Relaxed structures: amorphous SiO2/HfO2 with an oxide layer of 50% Ga and 50% Te

Each slab has the added oxide between SiO2 below and HfO2 above. Learned potentials melted, quenched and relaxed it. DFT then relaxed only its middle, for up to 12 steps.

A slab (Ga4Hf24O110Si24Te4), relaxed in r2SCAN:
166
Lattice="10.5 0 0 0 10.5 0 0 0 29" pbc="T T F"
O 8.595 2.858 5.048
O 0.786 3.398 5.225
O 10.207 0.818 5.313
O 5.875 2.416 5.37
O 2.65 5.409 5.387
O 3.262 2.797 5.523
O 3.583 8.041 5.597
O 1.741 9.798 5.589
Si 10.053 2.413 5.651
O 4.184 0.282 5.809
Si 7.246 3.088 5.95
Si 2.167 3.931 5.928
O 9.866 8.601 6.007
Si 4.482 1.883 6.054
Si 0.245 10.005 6.123
O 7.181 4.684 6.232
O 5.073 6.066 6.161
Si 3.532 6.531 6.201
O 7.477 7.368 6.198
Si 3.209 9.513 6.184
Si 6.567 6.095 6.735
Si 8.673 8.107 7.031
O 10.048 2.59 7.261
O 7.49 2.323 7.359
O 4.572 2.184 7.643
O 2.063 4.099 7.562
O 2.935 6.519 7.721
O 0.291 10.341 7.713
O 3.147 9.309 7.787
O 8.343 9.506 7.826
Si 8.811 2.454 8.281
O 8.938 7.068 8.3
O 6.499 6.269 8.356
Si 2.335 5.307 8.633
Si 9.527 10.202 8.723
O 9.046 1.164 9.201
Si 4.738 2.108 9.229
O 8.613 3.688 9.268
Si 3.69 9.763 9.256
O 4.771 0.473 9.392
Si 7.668 6.692 9.392
O 0.987 5.457 9.476
O 5.987 3.1 9.627
O 3.546 5.264 9.755
O 9.911 9.336 10.006
O 3.451 2.621 10.092
O 4.393 8.54 10.066
O 2.353 10.143 10.121
O 7.389 8.059 10.224
Si 7.336 3.813 10.271
O 7.412 5.436 10.463
Te 1.627 2.148 10.953
Si 0.644 5.257 11.073
O 7.306 0.16 11.271
Si 3.545 5.588 11.324
O 0.423 3.654 11.401
O 9.964 6.273 11.383
Ga 10.022 8.118 11.383
Si 7.369 9.041 11.55
O 7.576 2.888 11.594
Si 4.524 8.445 11.692
Si 2.003 9.752 11.694
O 2.047 5.543 11.879
O 5.274 1.751 12.003
O 4.245 6.876 11.979
O 1.179 8.443 11.999
Si 6.916 1.486 12.143
O 4.559 4.481 12.068
O 1.252 0.62 12.185
O 5.969 8.732 12.315
O 3.477 9.483 12.366
O 2.715 2.618 12.523
O 8.602 8.578 12.476
Si 4.302 2.893 12.563
O 6.863 5.776 13.54
O 7.255 1.265 13.678
Ga 5.2 5.168 13.884
O 4.816 3.275 14.093
Te 7.792 6.874 14.767
O 9.332 5.838 14.954
O 4.347 6.221 15.063
Te 0.755 0.972 15.369
O 9.527 0.294 15.461
Hf 7.697 1.147 15.591
O 8.611 2.889 15.834
O 3.123 4.089 15.786
Te 4.057 2.463 16.04
O 6.803 9.863 16.03
O 7.139 5.761 16.232
O 5.958 2.447 16.275
Ga 8.785 4.567 16.259
Si 3.493 5.607 16.302
O 1.494 10.104 16.424
O 1.031 2.404 16.571
O 2.121 6.301 16.75
O 4.445 5.428 17.643
O 7.584 1.002 17.892
O 4.118 2.92 17.908
O 9.723 4.767 17.861
O 7.777 7.778 17.877
Hf 6.549 9.537 17.911
O 5.207 7.94 18.083
O 5.082 0.54 18.151
O 10.169 0.801 18.167
Hf 6.438 6.243 18.216
O 0.107 7.853 18.233
O 7.02 4.249 18.305
Hf 6.204 2.393 18.442
Hf 0.943 5.94 18.363
Hf 0.965 9.758 18.361
Ga 0.855 2.423 18.464
O 1.813 4.037 18.791
O 2.022 1.109 19.045
O 2.719 9.249 19.164
Hf 3.685 4.435 19.423
Hf 8.838 0.839 19.635
O 2.568 6.273 19.557
Hf 8.995 7.842 19.575
O 7.801 9.579 19.625
Hf 3.809 0.595 19.655
Hf 8.688 4.32 19.678
Hf 3.957 7.774 19.662
O 7.745 6.166 19.809
O 7.636 2.497 19.968
O 10.186 2.697 19.969
O 5.093 5.977 20.028
O 4.829 2.551 20.1
O 10.247 6 20.104
O 10.297 9.586 20.124
O 5.018 9.499 20.211
O 3.835 0.802 21.756
O 9.086 0.808 21.75
O 3.832 4.305 21.754
O 9.08 4.307 21.751
O 3.834 7.805 21.757
O 9.083 7.799 21.753
O 6.363 0.802 21.943
O 6.359 4.302 21.944
O 6.361 7.802 21.945
O 1.111 0.8 21.952
O 1.109 4.302 21.956
O 1.111 7.796 21.955
Hf 5.245 2.551 22.235
Hf 10.496 2.551 22.238
Hf 10.495 6.049 22.244
Hf 5.244 6.052 22.233
Hf 10.498 9.549 22.237
Hf 5.244 9.552 22.238
Hf 2.582 0.799 23.341
Hf 7.832 0.802 23.333
Hf 2.583 4.299 23.342
Hf 7.829 4.301 23.335
Hf 2.582 7.798 23.344
Hf 7.83 7.801 23.336
O 3.875 2.551 23.707
O 9.123 2.554 23.706
O 3.878 6.052 23.71
O 9.124 6.051 23.715
O 3.876 9.554 23.713
O 9.124 9.555 23.704
O 1.434 2.55 23.768
O 6.682 2.552 23.761
O 1.435 6.049 23.774
O 6.683 6.052 23.759
O 1.433 9.548 23.767
O 6.683 9.552 23.762

A slab (Ga4Hf24O110Si24Te4), relaxed in r2SCAN:
166
Lattice="10.5 0 0 0 10.5 0 0 0 29" pbc="T T F"
O 8.186 3.61 5.139
O 2.804 2.815 5.158
O 5.684 2.677 5.305
O 4.209 0.537 5.369
O 9.304 6.249 5.396
O 7.726 0.898 5.523
O 0.268 4.088 5.479
O 0.856 7.983 5.581
Si 4.201 2.12 5.731
Si 7.235 2.443 5.814
Si 9.264 4.665 5.812
O 8.827 8.846 5.822
O 6.186 9.282 5.802
O 3.549 8.567 5.889
Si 1.425 3.113 6.05
Si 9.853 7.605 6.132
Si 4.667 9.713 6.19
Si 7.643 9.903 6.215
O 0.707 1.694 6.444
Si 2.077 8.446 6.564
O 1.689 9.894 7.169
O 4.124 2.274 7.337
O 7.365 2.613 7.436
O 1.978 3.761 7.435
O 8.797 4.752 7.367
Si 0.971 0.713 7.726
O 2.145 7.383 7.797
O 10.065 7.369 7.758
O 4.688 10.034 7.778
O 7.71 10.076 7.825
Si 2.926 2.761 8.304
Si 7.881 3.848 8.354
O 10.11 0.345 8.489
O 7.261 7.646 8.643
O 1.993 1.491 8.734
Si 0.854 7.152 8.762
O 6.895 5.01 8.988
Si 7.487 9.174 9.118
Si 4.713 9.672 9.361
O 0.865 5.678 9.521
O 3.591 3.29 9.629
O 8.666 3.35 9.62
Si 7.364 6.404 9.712
O 4.261 8.185 9.836
O 6.231 9.81 9.901
O 1.04 8.161 10
Si 9.718 0.172 10.058
O 8.751 9.371 10.119
O 3.778 0.202 10.152
O 4.271 5.668 10.166
O 8.811 6.423 10.392
Si 3.756 4.313 10.822
O 9.002 1.324 10.93
O 6.368 6.891 10.909
Si 4.761 7.031 10.865
O 0.555 10.467 10.907
O 0.307 3.358 10.953
Si 0.842 4.915 10.962
Si 9.222 2.923 11.053
Si 1.03 9.001 11.381
O 2.35 4.704 11.524
Si 3.344 0.182 11.703
O 2.531 1.506 12.024
O 4.679 3.663 11.98
O 2.484 9.32 12.037
Ga 9.294 7.043 12.05
O 0.074 5.611 12.205
O 8.617 3.48 12.42
O 4.285 7.16 12.399
O 10.459 8.397 12.407
O 4.733 0.16 12.547
O 7.234 0.911 13.156
Ga 1.627 2.376 13.245
O 8.294 6.388 13.427
Ga 9.195 4.829 13.514
Si 4.389 3.543 13.577
Si 5.696 0.796 13.664
Te 8.896 0.182 13.812
O 2.843 3.426 13.996
Te 3.365 6.412 14.059
O 0.199 1.978 14.161
O 5.221 2.267 14.153
O 4.775 5.033 14.2
O 8.125 9.043 14.308
Te 6.252 8.287 14.514
O 5.669 10.138 14.845
O 10.38 4.599 14.909
O 4.319 7.662 15.07
O 8.845 0.884 15.547
O 8.071 3.637 15.636
Hf 9.832 2.747 15.871
O 2.786 5.489 15.858
O 0.941 7.509 16.164
O 6.629 8.24 16.36
Hf 0.781 5.588 16.469
O 5.945 5.72 16.745
Ga 4.225 4.979 16.88
O 0.949 3.472 17.027
Hf 7.507 4.637 17.227
O 9.329 5.53 17.375
Te 6.934 10.197 17.408
O 4.238 3.325 17.541
O 2.803 9.653 17.721
O 9.351 2.523 17.929
Hf 1.324 8.438 17.893
O 10.428 9.811 18.011
O 3.999 6.449 18.094
O 5.341 9.522 18.077
Hf 5.907 7.331 18.27
O 7.787 8.803 18.399
O 0.995 6.274 18.517
O 6.923 3.494 18.714
Hf 0.816 2.779 18.924
O 7.449 6.24 18.911
O 7.582 0.654 19.11
O 2.285 1.54 19.141
Hf 9.443 6.137 19.337
Hf 3.894 2.822 19.417
Hf 3.746 9.732 19.439
O 2.149 4.157 19.543
Hf 9.229 9.825 19.505
Hf 8.286 2.488 19.611
Hf 2.914 6.073 19.709
O 2.354 8.111 19.717
O 4.755 1.015 19.998
O 10.037 1.19 20.041
O 9.859 4.252 19.958
O 4.979 8.005 19.984
O 9.954 7.984 19.999
O 4.589 4.644 20.086
O 3.561 2.749 21.653
O 8.812 2.757 21.657
O 3.567 6.255 21.652
O 8.815 6.253 21.658
O 3.565 9.76 21.657
O 8.816 9.753 21.657
O 0.842 6.253 21.847
O 6.094 9.754 21.848
O 0.84 2.754 21.853
O 6.09 2.752 21.85
O 6.092 6.255 21.854
O 0.842 9.753 21.855
Hf 4.975 1.002 22.141
Hf 10.228 1.003 22.141
Hf 4.979 4.503 22.136
Hf 10.226 4.503 22.141
Hf 4.98 8.005 22.138
Hf 10.228 8.002 22.141
Hf 2.313 2.752 23.24
Hf 7.561 2.752 23.241
Hf 2.314 6.252 23.236
Hf 7.565 6.253 23.244
Hf 2.314 9.753 23.242
Hf 7.563 9.753 23.241
O 3.607 1.005 23.616
O 8.855 1.006 23.612
O 3.608 4.502 23.607
O 8.857 4.505 23.616
O 3.608 8.005 23.608
O 8.858 8.003 23.614
O 1.165 1.004 23.668
O 6.414 1.002 23.667
O 1.167 4.506 23.666
O 6.416 4.503 23.665
O 1.167 8 23.667
O 6.417 8.007 23.669

A slab (Ga4Hf24O110Si24Te4), relaxed in r2SCAN:
166
Lattice="10.5 0 0 0 10.5 0 0 0 29" pbc="T T F"
O 7.322 1.73 5.13
O 6.641 9.567 5.21
O 9.236 10.458 5.239
O 7.77 4.581 5.448
O 7.495 7.1 5.396
O 0.609 8.67 5.355
O 1.306 0.767 5.599
Si 7.697 0.242 5.682
O 10.034 6.24 5.661
O 4.83 7.526 5.798
O 2.22 6.694 5.856
Si 6.352 8.117 5.942
Si 0.179 10.134 5.893
Si 7.357 3.101 6.037
Si 8.454 5.959 6.038
O 3.028 2.708 6.069
O 4.219 4.967 6.158
Si 0.727 7.261 6.156
Si 3.73 6.478 6.422
O 5.844 3.1 6.654
Si 1.938 1.7 6.771
Si 4.263 3.494 6.825
O 8.655 2.882 6.965
O 7.672 0.173 7.316
O 6.643 8.289 7.525
O 0.143 10.117 7.524
O 0.671 2.4 7.571
O 8.443 6.073 7.671
O 0.541 7.594 7.756
O 2.887 0.908 7.857
O 3.634 6.554 8.02
Si 9.725 2.888 8.153
Si 7.491 9.409 8.325
O 3.903 3.24 8.417
Si 0.024 8.908 8.604
O 10.012 4.357 8.787
O 8.908 8.852 8.899
Si 8.827 5.411 9.111
Si 3.071 2.014 9.161
O 9.412 1.895 9.421
O 6.466 9.929 9.447
O 7.51 4.571 9.638
Si 3.43 6.436 9.556
O 2.163 5.466 9.758
O 0.88 9.256 9.906
O 1.866 2.834 9.971
O 6.372 2.087 10.149
O 3.173 7.919 10.101
O 4.715 5.805 10.302
O 9.459 6.374 10.265
O 3.718 1.17 10.366
Si 6.563 0.514 10.622
Si 7.041 3.464 10.743
Si 1.908 4.247 10.789
Si 1.96 8.575 10.912
Si 9.167 1.648 11.022
O 8.084 0.436 11.15
O 8.38 3.003 11.55
O 0.607 4.782 11.628
Si 10.412 6.294 11.617
Si 4.632 4.996 11.695
O 1.14 7.402 11.666
O 5.468 10.49 11.713
Si 3.871 0.35 11.762
O 5.966 4.097 11.778
O 3.238 4.153 11.762
O 2.712 9.691 11.814
O 10.361 1.284 12.029
O 4.574 6.133 12.861
O 9.504 6.718 12.873
O 3.71 1.112 13.168
O 8.437 10.241 13.781
Hf 10.23 0.655 13.93
Te 7.262 8.853 14.139
Ga 10.038 7.517 14.425
O 0.346 9.202 14.504
Si 3.142 0.71 14.648
Te 8.165 3.547 14.648
O 1.556 0.956 14.661
O 10.085 4.726 14.717
Te 4.193 5.952 14.722
O 5.177 4.401 14.823
O 9.434 2.165 14.913
O 6.832 2.23 15.113
O 5.384 7.29 15.11
O 1.114 6.851 15.206
O 3.407 9.671 15.155
O 8.481 8.01 15.399
O 6.276 9.74 15.411
O 3.799 1.726 15.727
Ga 5.296 2.822 15.807
Te 0.892 5.063 15.959
Hf 1.611 9.017 16.179
O 7.834 4.453 16.266
Hf 4.962 8.714 16.692
O 3.035 7.885 17.045
O 10.229 5.758 17.247
O 1.96 0.037 17.443
O 0.157 8.328 17.425
O 4.862 3.112 17.544
O 9.747 0.188 17.644
O 9.905 3.131 17.829
O 2.172 3.227 17.788
O 5.002 6.76 17.803
O 6.686 8.487 17.763
O 4.702 10.422 17.774
Hf 8.639 8.982 17.873
Hf 3.312 1.588 17.974
Hf 8.595 4.678 18.115
Ga 8.702 1.521 18.453
O 7.483 2.868 18.638
O 8.495 6.973 18.578
O 7.514 0.047 18.862
O 1.823 5.765 18.874
Hf 3.306 7.019 19.001
Hf 0.194 6.961 19.107
Hf 0.834 3.244 19.231
Hf 6.384 7.019 19.215
Hf 0.806 10.277 19.192
Hf 5.697 3.572 19.282
O 6.992 5.132 19.286
Ga 5.728 10.423 19.363
O 1.83 8.415 19.459
O 1.998 1.444 19.55
O 4.773 1.655 19.7
O 9.952 5.016 19.747
O 9.735 8.847 19.729
O 9.998 1.579 19.811
O 4.489 5.272 19.785
O 4.852 8.544 19.762
O 0.624 3.396 21.394
O 5.872 3.401 21.388
O 0.626 6.902 21.393
O 5.874 6.898 21.386
O 0.625 10.398 21.398
O 5.874 10.398 21.387
O 3.343 3.399 21.579
O 8.598 3.4 21.587
O 3.348 6.9 21.587
O 8.596 6.902 21.582
O 3.347 10.402 21.58
O 8.6 10.399 21.588
Hf 4.463 1.651 21.867
Hf 9.715 1.65 21.879
Hf 4.46 5.149 21.869
Hf 9.711 5.152 21.873
Hf 9.715 8.649 21.878
Hf 4.463 8.651 21.867
Hf 1.877 3.398 22.977
Hf 7.124 3.399 22.974
Hf 1.877 6.899 22.978
Hf 7.124 6.899 22.972
Hf 1.881 10.399 22.979
Hf 7.127 10.398 22.974
O 5.831 1.652 23.341
O 5.827 5.15 23.344
O 0.579 5.153 23.346
O 5.831 8.65 23.341
O 3.026 1.649 23.396
O 8.272 1.649 23.4
O 0.583 1.65 23.355
O 3.021 5.145 23.398
O 8.269 5.152 23.397
O 0.585 8.648 23.353
O 8.273 8.647 23.4
O 3.027 8.652 23.397

A slab (Ga4Hf24O110Si24Te4), relaxed in r2SCAN:
166
Lattice="10.5 0 0 0 10.5 0 0 0 29" pbc="T T F"
O 2.17 0.05 5.128
O 9.89 1.242 5.087
O 4.675 0.869 5.153
O 7.197 1.579 5.33
O 4.207 8.718 5.49
O 5.341 3.475 5.608
Si 0.76 0.581 5.781
Si 3.661 10.243 5.758
Si 5.706 1.906 5.873
O 4.379 6.017 5.867
O 2.787 3.875 5.97
Si 8.631 1.666 6.081
Si 4.265 4.461 6.322
Si 4.683 7.5 6.48
O 0.191 9.733 6.487
O 0.354 4.46 6.638
O 1.183 1.843 6.706
O 8.65 3.185 6.67
O 6.298 7.531 6.742
Si 1.56 3.396 6.917
O 8.454 5.859 7.044
O 8.646 0.603 7.323
Si 9.352 4.511 7.273
O 3.704 10.429 7.383
O 5.608 1.663 7.49
Si 7.62 7.162 7.629
O 8.622 8.437 7.626
Si 9.533 9.768 7.63
O 3.813 7.754 7.836
O 4.452 4.374 7.947
Si 4.726 0.668 8.413
O 2.054 3.38 8.462
O 9.582 4.357 8.87
O 7.036 6.625 9.044
O 5.771 10.058 9.037
Si 3.27 4.319 9.092
O 10.157 10.045 9.097
Si 3.506 7.446 9.392
O 3.09 5.874 9.495
O 3.919 1.181 9.693
O 1.349 1.43 9.986
O 2.238 8.251 10.004
O 4.812 7.914 10.262
Si 0.159 0.404 10.377
Si 9.566 4.805 10.403
O 9.2 6.4 10.393
Si 5.871 9.159 10.383
O 3.396 3.48 10.472
Si 7.691 6.965 10.49
Si 2.785 1.933 10.592
O 7.387 8.555 10.617
O 9.465 1.256 11.078
O 8.552 3.777 11.14
O 0.469 4.754 11.222
Si 1.671 8.535 11.518
O 0.686 9.819 11.461
O 5.605 10.048 11.692
O 7.16 6.171 11.785
O 7.039 1.766 11.94
Si 8.556 2.34 11.892
O 0.754 7.289 12.051
O 2.647 1.687 12.162
O 2.708 5.615 12.194
Si 1.094 5.748 12.342
O 2.872 8.782 12.531
Si 6.189 0.636 12.742
O 5.538 7.42 13.16
Te 4.19 5.152 13.252
Si 6.912 6.624 13.322
O 9.129 2.564 13.408
O 4.878 1.182 13.509
Ga 4.061 8.264 13.733
O 0.663 5.337 13.844
O 6.992 0.006 13.997
O 8.092 7.477 14.005
Hf 3.104 1.826 14.114
O 6.663 5.204 14.116
Te 10.419 1.218 14.245
O 3.466 3.816 14.276
O 1.108 2.824 14.526
O 3.615 6.496 14.56
O 1.722 0.376 14.773
O 6.264 2.583 15.043
Si 0.777 4.372 15.139
O 4.277 9.326 15.117
Te 8.398 8.895 15.299
Te 7.245 4.021 15.603
Hf 5.714 0.526 15.661
O 3.81 1.252 15.926
O 9.804 1.264 15.971
O 10.032 4.283 16.104
O 6.762 8.956 16.241
O 1.845 4.91 16.288
Ga 2.867 6.433 16.305
O 9.53 7.798 16.266
Hf 2.792 9.969 16.411
O 1.927 8.007 16.468
O 6.024 4.956 16.657
O 6.445 1.181 17.319
O 4.385 9.853 17.649
O 1.27 10.183 17.709
O 4.031 6.488 17.76
Hf 0.221 8.284 17.922
Hf 10.393 1.155 17.982
O 9.255 2.894 18.038
O 4.336 3.202 18.017
O 9.283 9.882 17.988
Hf 0.251 4.384 18.093
O 9.978 6.259 18.208
Hf 5.441 8.125 18.227
O 1.375 2.473 18.401
Ga 5.422 4.619 18.397
O 7.008 6.989 18.498
Ga 5.494 0.722 18.821
O 1.905 4.82 19.211
O 6.408 9.542 19.206
O 7.064 4.521 19.308
O 1.561 7.721 19.25
Hf 3.111 3.007 19.466
Hf 8.472 6.289 19.557
Hf 8.15 2.91 19.693
Hf 2.987 6.5 19.671
Hf 8.232 10.021 19.687
O 7.059 1.297 19.883
O 9.648 1.125 19.966
O 4.237 1.336 19.994
O 9.613 4.525 20.038
O 4.512 7.854 19.975
O 9.307 8.172 19.965
O 4.36 4.756 20.052
O 3.179 2.905 21.715
O 8.43 2.899 21.711
O 3.172 6.414 21.719
O 8.423 6.409 21.712
O 3.17 9.912 21.716
O 8.42 9.909 21.71
O 0.457 2.906 21.904
O 5.706 2.907 21.903
O 0.45 6.408 21.91
O 5.698 6.41 21.913
O 0.448 9.91 21.91
O 5.697 9.908 21.912
Hf 4.585 1.159 22.199
Hf 9.835 1.158 22.196
Hf 4.59 4.656 22.2
Hf 9.841 4.654 22.194
Hf 4.583 8.16 22.204
Hf 9.835 8.159 22.196
Hf 1.922 2.906 23.298
Hf 7.174 2.904 23.294
Hf 1.921 6.409 23.301
Hf 7.173 6.406 23.297
Hf 1.918 9.91 23.3
Hf 7.171 9.907 23.297
O 0.771 1.162 23.725
O 3.213 1.159 23.673
O 6.023 1.16 23.724
O 8.464 1.153 23.669
O 0.777 4.656 23.724
O 3.217 4.657 23.669
O 6.029 4.655 23.724
O 8.468 4.653 23.663
O 0.771 8.159 23.724
O 3.212 8.164 23.676
O 6.024 8.158 23.727
O 8.464 8.159 23.667

A slab (Ga4Hf24O110Si24Te4), relaxed in r2SCAN:
166
Lattice="10.5 0 0 0 10.5 0 0 0 29" pbc="T T F"
O 2.688 8.373 5.034
O 8.114 7.74 5.131
O 5.634 8.903 5.074
O 8.917 5.226 5.366
O 0.233 7.231 5.356
O 9.83 2.774 5.579
O 2.514 5.866 5.704
Si 4.132 8.754 5.736
O 7.098 3.295 5.783
Si 9.237 6.753 5.794
O 1.936 1.716 5.854
Si 1.753 7.309 5.881
Si 7.04 8.724 5.878
O 4.581 2.198 6.044
O 4.945 4.82 6.024
Si 8.638 3.799 6.08
O 7.721 10.191 6.097
O 3.812 10.216 6.344
Si 0.407 1.832 6.406
Si 5.612 3.394 6.448
O 10.269 0.332 6.45
Si 3.354 1.25 6.555
Si 3.883 5.871 6.599
O 4.424 7.41 6.624
Si 8.854 0.055 7.21
O 9.16 6.843 7.417
O 6.888 8.104 7.4
O 1.863 7.658 7.501
O 8.757 3.938 7.706
O 0.353 2.418 7.944
O 3.043 1.366 8.124
O 8.46 1.379 8.06
O 5.71 3.415 8.052
O 3.432 5.638 8.154
Si 8.254 7.881 8.271
O 9.001 9.326 8.254
Si 9.342 2.672 8.538
Si 2.546 6.866 8.779
O 6.063 5.792 9.338
Si 5.855 4.185 9.486
O 1.124 6.453 9.541
Si 2.629 1.182 9.641
O 8.071 7.376 9.784
O 1.232 0.377 9.876
O 3.387 7.595 9.947
O 9.554 2.855 10.081
O 2.388 2.627 10.281
O 7.224 3.718 10.251
O 3.809 0.425 10.476
O 4.57 3.995 10.465
Si 6.759 6.741 10.469
O 5.779 7.95 10.873
Si 8.685 3.873 10.971
O 9.671 5.194 10.975
Si 0.705 5.819 10.966
Si 3.104 3.746 11.171
O 1.944 4.857 11.268
Si 4.244 7.68 11.337
Si 0.727 0.159 11.402
O 0.139 9.16 11.466
O 7.052 5.84 11.822
O 10.038 1.112 11.881
Si 3.602 0.027 12.051
O 3.743 8.925 12.217
O 4.235 6.367 12.301
O 0.686 6.801 12.286
O 2.028 0.378 12.376
O 8.617 3.255 12.466
O 3.326 3.4 12.715
Si -0.001 8.205 12.742
O 4.645 0.79 13.004
Si 9.081 1.766 12.985
O 8.889 7.851 12.981
Ga 5.626 5.536 13.102
O 7.802 0.849 13.294
Ga 4.359 2.381 13.829
Te 8.492 6.166 13.778
O 5.54 3.954 14.077
O 0.596 8.9 14.051
O 10.01 1.964 14.31
O 6.727 6.432 14.37
Ga 6.789 0.451 14.698
O 5.935 9.353 14.897
Te 1.753 3.669 15.021
O 2.905 2.229 15.065
O 5.613 1.805 15.312
O 9.261 6.767 15.387
O 3.229 9.693 15.504
Ga 1.376 9.391 15.58
O 8.039 3.261 15.749
Te 6.24 3.452 16.094
O 7.919 0.53 16.205
Hf 9.609 1.706 16.208
Te 4.726 8.761 16.166
O 2.643 4.623 16.366
O 0.65 3.114 16.547
O 0.73 0.349 16.623
O 0.867 8.028 16.763
Hf 9.245 7.468 17.218
O 5.572 9.7 17.658
O 7.884 6.168 17.818
O 6.123 2.292 17.939
O 8.493 9.193 17.961
O 8.833 2.003 18.107
O 3.288 2.258 18.107
O 3.117 9.257 18.149
Hf 7.253 0.572 18.24
Hf 1.856 3.932 18.242
Hf 1.962 0.613 18.398
O 2.502 5.954 18.463
Hf 1.647 7.813 18.606
O 0.097 4.423 18.949
O 10.253 7.346 18.98
O 0.92 2.053 19.2
O 0.793 9.672 19.317
O 5.51 4.547 19.419
Hf 4.677 2.424 19.527
O 5.466 7.292 19.473
Hf 7.175 5.923 19.578
O 5.715 0.575 19.748
Hf 9.628 2.897 19.675
Hf 4.533 9.371 19.653
Hf 4.02 5.88 19.782
Hf 9.406 9.161 19.795
O 8.385 0.435 20.066
O 3.207 0.521 20.113
O 3.074 3.985 20.099
O 8.118 4.184 20.215
O 3.024 7.743 20.244
O 8.071 7.636 20.286
O 4.279 2.367 21.841
O 9.53 2.36 21.843
O 4.285 5.86 21.841
O 9.533 5.862 21.84
O 4.283 9.358 21.844
O 9.533 9.359 21.843
O 1.754 2.361 22.038
O 7.004 2.361 22.037
O 1.76 5.863 22.032
O 7.009 5.862 22.04
O 1.757 9.361 22.038
O 7.007 9.36 22.035
Hf 2.87 0.611 22.327
Hf 8.121 0.611 22.327
Hf 2.872 4.112 22.325
Hf 8.12 4.111 22.326
Hf 2.876 7.612 22.327
Hf 8.125 7.611 22.328
Hf 0.284 2.36 23.427
Hf 5.533 2.361 23.424
Hf 0.29 5.861 23.422
Hf 5.538 5.861 23.427
Hf 0.288 9.359 23.426
Hf 5.541 9.359 23.425
O 4.244 0.617 23.796
O 6.684 0.609 23.85
O 9.493 0.612 23.8
O 1.434 4.111 23.848
O 4.241 4.114 23.801
O 9.493 4.114 23.797
O 1.44 7.609 23.85
O 4.249 7.61 23.801
O 9.499 7.612 23.8
O 1.433 0.61 23.854
O 6.683 4.11 23.851
O 6.69 7.612 23.852
